Relaxed structures from a DFT study of CH3CH2C adsorbed on Si-terminated Mo3Si(110)

They can include metastable forms and reference structures, such as a clean host or a free molecule. Learned potentials proposed many of the starting structures, and made any amorphous part.

A slab (C3H5Mo48Si24), relaxed in rev-vdW-DF2 with the first 32 atoms held:
80
Lattice="11.9807 0 0 -3.9936 11.2955 0 0 0 25" pbc="T T F"
Si 5.99 0 6
Si 9.984 1.412 6
Si 1.997 2.824 6
Si 5.99 4.236 6
Si -1.997 5.648 6
Si 1.997 7.06 6
Si 5.99 8.472 6
Si -1.997 9.884 6
Mo 0.499 0.706 6.865
Mo 3.494 0.706 6.865
Mo -0.499 3.53 6.865
Mo 8.486 3.53 6.865
Mo 4.493 6.354 6.865
Mo 7.488 6.354 6.865
Mo 0.499 9.178 6.865
Mo 3.494 9.178 6.865
Mo 7.987 0.706 7.729
Mo 5.99 2.118 7.729
Mo 3.994 3.53 7.729
Mo 1.997 4.942 7.729
Mo 0 6.354 7.729
Mo -1.997 7.766 7.729
Mo 7.987 9.178 7.729
Mo 5.99 10.589 7.729
Mo 1.498 2.118 8.594
Mo 10.483 2.118 8.594
Mo 6.489 4.942 8.594
Mo 9.485 4.942 8.594
Mo 2.496 7.766 8.594
Mo 5.491 7.766 8.594
Mo -1.498 10.589 8.594
Mo 1.498 10.589 8.594
Si 0.009 0.013 9.438
Si 3.985 1.402 9.437
Si 7.99 2.838 9.427
Si -0.006 4.224 9.438
Si 4.001 5.665 9.442
Si 7.987 7.049 9.437
Si 0.006 8.479 9.433
Si 3.986 9.867 9.441
Mo 9.425 0.614 10.316
Mo 6.553 0.793 10.316
Mo 5.429 3.447 10.323
Mo 2.556 3.615 10.319
Mo 1.434 6.276 10.319
Mo -1.439 6.431 10.32
Mo -2.547 9.105 10.335
Mo 6.555 9.248 10.318
Mo 9.969 3.507 11.131
Mo -0.003 10.592 11.138
Mo 2.005 0.731 11.16
Mo 0 2.123 11.161
Mo 7.984 4.95 11.16
Mo 5.986 6.356 11.175
Mo 3.992 7.765 11.169
Mo 2.001 9.183 11.17
Mo 4.442 2.053 12.109
Mo 7.529 2.182 12.105
Mo 0.439 4.884 12.11
Mo 3.534 5.021 12.107
Mo 8.487 7.674 12.143
Mo -0.478 7.9 12.134
Mo 4.453 10.524 12.108
Mo 7.516 10.674 12.087
Si 6.027 0.065 12.684
Si 9.931 1.358 12.688
Si 2.038 2.911 12.693
Si 5.939 4.171 12.691
Si -1.944 5.63 12.68
Si 1.925 7.015 12.703
Si 6.056 8.533 12.703
Si -2.065 9.911 12.737
C -1.944 8.211 13.628
C -1.969 8.031 15.127
H -1.9 6.948 15.346
H -2.944 8.359 15.53
H 0.145 8.428 15.473
H -0.9 9.854 15.673
C -0.833 8.768 15.846
H -0.875 8.591 16.93

A slab (C3H5Mo48Si24), relaxed in rev-vdW-DF2 with the first 32 atoms held:
80
Lattice="11.9807 0 0 -3.9936 11.2955 0 0 0 25" pbc="T T F"
Si 5.99 0 6
Si 9.984 1.412 6
Si 1.997 2.824 6
Si 5.99 4.236 6
Si -1.997 5.648 6
Si 1.997 7.06 6
Si 5.99 8.472 6
Si -1.997 9.884 6
Mo 0.499 0.706 6.865
Mo 3.494 0.706 6.865
Mo -0.499 3.53 6.865
Mo 8.486 3.53 6.865
Mo 4.493 6.354 6.865
Mo 7.488 6.354 6.865
Mo 0.499 9.178 6.865
Mo 3.494 9.178 6.865
Mo 7.987 0.706 7.729
Mo 5.99 2.118 7.729
Mo 3.994 3.53 7.729
Mo 1.997 4.942 7.729
Mo 0 6.354 7.729
Mo -1.997 7.766 7.729
Mo 7.987 9.178 7.729
Mo 5.99 10.589 7.729
Mo 1.498 2.118 8.594
Mo 10.483 2.118 8.594
Mo 6.489 4.942 8.594
Mo 9.485 4.942 8.594
Mo 2.496 7.766 8.594
Mo 5.491 7.766 8.594
Mo -1.498 10.589 8.594
Mo 1.498 10.589 8.594
Si 0.008 0.009 9.437
Si 3.984 1.399 9.438
Si 7.994 2.841 9.441
Si -0.006 4.229 9.433
Si 3.993 5.658 9.437
Si 7.979 7.043 9.442
Si 0.006 8.483 9.438
Si 3.991 9.87 9.427
Mo 9.422 0.619 10.316
Mo 6.549 0.798 10.316
Mo 5.426 3.46 10.318
Mo 2.546 3.602 10.335
Mo 1.439 6.277 10.32
Mo -1.434 6.432 10.319
Mo -2.556 9.092 10.319
Mo 6.551 9.261 10.323
Mo 0.003 2.115 11.138
Mo 2.011 9.2 11.131
Mo 1.988 0.681 11.16
Mo 9.98 3.525 11.17
Mo 7.988 4.942 11.169
Mo 5.995 6.352 11.175
Mo 3.996 7.758 11.16
Mo -0.001 10.585 11.161
Mo 4.465 2.034 12.087
Mo 7.528 2.183 12.108
Mo 0.479 4.807 12.134
Mo 3.493 5.033 12.143
Mo 8.447 7.687 12.107
Mo -0.438 7.823 12.11
Mo 4.452 10.526 12.105
Mo 7.539 10.654 12.109
Si 6.044 0.053 12.688
Si 9.947 1.347 12.684
Si 2.065 2.796 12.738
Si 5.925 4.174 12.703
Si -1.925 5.692 12.703
Si 1.944 7.078 12.679
Si 6.041 8.536 12.691
Si -2.038 9.796 12.693
C 1.942 4.496 13.629
C 1.969 4.677 15.127
H 1.895 5.759 15.345
H -0.142 4.27 15.477
H 2.947 4.355 15.529
H 0.911 2.85 15.681
C 0.839 3.936 15.85
H 0.88 4.117 16.934

A slab (C3H5Mo48Si24), relaxed in rev-vdW-DF2 with the first 32 atoms held:
80
Lattice="11.9807 0 0 -3.9936 11.2955 0 0 0 25" pbc="T T F"
Si 5.99 0 6
Si 9.984 1.412 6
Si 1.997 2.824 6
Si 5.99 4.236 6
Si -1.997 5.648 6
Si 1.997 7.06 6
Si 5.99 8.472 6
Si -1.997 9.884 6
Mo 0.499 0.706 6.865
Mo 3.494 0.706 6.865
Mo -0.499 3.53 6.865
Mo 8.486 3.53 6.865
Mo 4.493 6.354 6.865
Mo 7.488 6.354 6.865
Mo 0.499 9.178 6.865
Mo 3.494 9.178 6.865
Mo 7.987 0.706 7.729
Mo 5.99 2.118 7.729
Mo 3.994 3.53 7.729
Mo 1.997 4.942 7.729
Mo 0 6.354 7.729
Mo -1.997 7.766 7.729
Mo 7.987 9.178 7.729
Mo 5.99 10.589 7.729
Mo 1.498 2.118 8.594
Mo 10.483 2.118 8.594
Mo 6.489 4.942 8.594
Mo 9.485 4.942 8.594
Mo 2.496 7.766 8.594
Mo 5.491 7.766 8.594
Mo -1.498 10.589 8.594
Mo 1.498 10.589 8.594
Si 0.008 0.01 9.438
Si 3.984 1.399 9.439
Si 7.994 2.84 9.44
Si -0.006 4.229 9.433
Si 3.993 5.657 9.438
Si 7.979 7.043 9.442
Si 0.006 8.483 9.438
Si 3.991 9.87 9.426
Mo 9.422 0.618 10.316
Mo 6.549 0.797 10.316
Mo 5.426 3.459 10.316
Mo 2.546 3.602 10.337
Mo 1.439 6.277 10.32
Mo -1.433 6.432 10.319
Mo -2.555 9.092 10.318
Mo 6.551 9.26 10.323
Mo 0.003 2.114 11.139
Mo 2.012 9.2 11.132
Mo 1.988 0.68 11.161
Mo 9.979 3.524 11.169
Mo 7.989 4.942 11.167
Mo 5.994 6.351 11.174
Mo 3.996 7.758 11.159
Mo 0 10.584 11.162
Mo 4.466 2.035 12.087
Mo 7.527 2.183 12.108
Mo 0.477 4.804 12.133
Mo 3.492 5.034 12.146
Mo 8.447 7.687 12.107
Mo -0.438 7.822 12.11
Mo 4.452 10.525 12.104
Mo 7.539 10.654 12.109
Si 6.044 0.053 12.688
Si 9.946 1.346 12.684
Si 2.067 2.797 12.74
Si 5.927 4.175 12.698
Si -1.925 5.692 12.703
Si 1.944 7.076 12.681
Si 6.041 8.535 12.691
Si -2.038 9.796 12.693
C 1.923 4.492 13.635
C 1.939 4.69 15.133
H 1.657 5.741 15.337
H 4.073 5.046 15.418
H 3.589 3.349 15.622
H 1.146 4.072 15.592
C 3.28 4.389 15.809
H 3.209 4.54 16.896

A slab (C3H5Mo48Si24), relaxed in rev-vdW-DF2 with the first 32 atoms held:
80
Lattice="11.9807 0 0 -3.9936 11.2955 0 0 0 25" pbc="T T F"
Si 5.99 0 6
Si 9.984 1.412 6
Si 1.997 2.824 6
Si 5.99 4.236 6
Si -1.997 5.648 6
Si 1.997 7.06 6
Si 5.99 8.472 6
Si -1.997 9.884 6
Mo 0.499 0.706 6.865
Mo 3.494 0.706 6.865
Mo -0.499 3.53 6.865
Mo 8.486 3.53 6.865
Mo 4.493 6.354 6.865
Mo 7.488 6.354 6.865
Mo 0.499 9.178 6.865
Mo 3.494 9.178 6.865
Mo 7.987 0.706 7.729
Mo 5.99 2.118 7.729
Mo 3.994 3.53 7.729
Mo 1.997 4.942 7.729
Mo 0 6.354 7.729
Mo -1.997 7.766 7.729
Mo 7.987 9.178 7.729
Mo 5.99 10.589 7.729
Mo 1.498 2.118 8.594
Mo 10.483 2.118 8.594
Mo 6.489 4.942 8.594
Mo 9.485 4.942 8.594
Mo 2.496 7.766 8.594
Mo 5.491 7.766 8.594
Mo -1.498 10.589 8.594
Mo 1.498 10.589 8.594
Si 0.006 0.007 9.433
Si 3.986 1.396 9.44
Si 7.997 2.837 9.439
Si -0.008 4.226 9.437
Si 3.997 5.662 9.426
Si 7.981 7.048 9.438
Si 0.008 8.488 9.442
Si 3.994 9.874 9.438
Mo 9.434 0.633 10.338
Mo 6.555 0.777 10.316
Mo 5.432 3.438 10.316
Mo 2.559 3.617 10.316
Mo 1.436 6.271 10.323
Mo -1.438 6.439 10.318
Mo -2.56 9.099 10.318
Mo 6.548 9.254 10.32
Mo -0.003 2.122 11.139
Mo 5.976 6.332 11.132
Mo 2.001 0.712 11.169
Mo 9.992 3.555 11.161
Mo 7.987 4.947 11.162
Mo 3.991 7.773 11.159
Mo 1.993 9.18 11.175
Mo -0.002 10.589 11.167
Mo 4.453 2.053 12.108
Mo 7.514 2.201 12.086
Mo 0.448 4.878 12.109
Mo 3.535 5.006 12.105
Mo 8.425 7.709 12.11
Mo -0.46 7.845 12.107
Mo 4.495 10.498 12.147
Mo 7.509 10.727 12.133
Si 6.054 0.061 12.698
Si 9.915 1.441 12.74
Si 2.034 2.889 12.683
Si 5.937 4.183 12.688
Si -1.955 5.736 12.693
Si 1.946 6.996 12.691
Si 6.042 8.455 12.681
Si -2.069 9.839 12.703
C 6.063 11.043 13.635
C 6.051 10.844 15.133
H 6.306 9.785 15.334
H 3.91 10.547 15.429
H 10.856 0.145 15.587
H 8.435 0.933 15.637
C 4.723 11.18 15.818
H 4.795 11.024 16.904

A slab (C3H5Mo48Si24), relaxed in rev-vdW-DF2 with the first 32 atoms held:
80
Lattice="11.9807 0 0 -3.9936 11.2955 0 0 0 25" pbc="T T F"
Si 5.99 0 6
Si 9.984 1.412 6
Si 1.997 2.824 6
Si 5.99 4.236 6
Si -1.997 5.648 6
Si 1.997 7.06 6
Si 5.99 8.472 6
Si -1.997 9.884 6
Mo 0.499 0.706 6.865
Mo 3.494 0.706 6.865
Mo -0.499 3.53 6.865
Mo 8.486 3.53 6.865
Mo 4.493 6.354 6.865
Mo 7.488 6.354 6.865
Mo 0.499 9.178 6.865
Mo 3.494 9.178 6.865
Mo 7.987 0.706 7.729
Mo 5.99 2.118 7.729
Mo 3.994 3.53 7.729
Mo 1.997 4.942 7.729
Mo 0 6.354 7.729
Mo -1.997 7.766 7.729
Mo 7.987 9.178 7.729
Mo 5.99 10.589 7.729
Mo 1.498 2.118 8.594
Mo 10.483 2.118 8.594
Mo 6.489 4.942 8.594
Mo 9.485 4.942 8.594
Mo 2.496 7.766 8.594
Mo 5.491 7.766 8.594
Mo -1.498 10.589 8.594
Mo 1.498 10.589 8.594
Si 0.013 0.012 9.44
Si 3.98 1.399 9.442
Si 7.993 2.835 9.437
Si -0.005 4.227 9.433
Si 4.002 5.658 9.438
Si 7.978 7.047 9.438
Si 0.01 8.475 9.437
Si 3.981 9.877 9.427
Mo 9.424 0.618 10.316
Mo 6.548 0.792 10.323
Mo 5.431 3.445 10.319
Mo 2.548 3.616 10.319
Mo 1.445 6.272 10.32
Mo -1.446 6.426 10.335
Mo -2.541 9.093 10.318
Mo 6.556 9.264 10.316
Mo 9.98 3.531 11.138
Mo 4.01 7.787 11.131
Mo 1.997 0.707 11.169
Mo -0.004 2.112 11.17
Mo 7.966 4.925 11.16
Mo 5.986 6.352 11.161
Mo 1.988 9.177 11.16
Mo -0.004 10.593 11.175
Mo 4.431 2.054 12.107
Mo 7.532 2.188 12.109
Mo 0.378 4.877 12.134
Mo 3.529 5.018 12.11
Mo 8.416 7.711 12.087
Mo -0.413 7.795 12.143
Mo 4.446 10.53 12.105
Mo 7.536 10.649 12.108
Si 6.034 0.069 12.691
Si 9.935 1.355 12.684
Si 2.015 2.907 12.703
Si 5.922 4.168 12.693
Si 9.934 5.703 12.737
Si 2.031 7.015 12.68
Si 6.023 8.54 12.688
Si -2.033 9.801 12.703
C -0.403 6.153 13.627
C -0.241 6.233 15.126
H 0.802 6.529 15.346
H 0.088 4.107 15.466
H -0.875 7.043 15.532
H -1.604 4.619 15.671
C -0.557 4.916 15.843
H -0.402 5.01 16.927
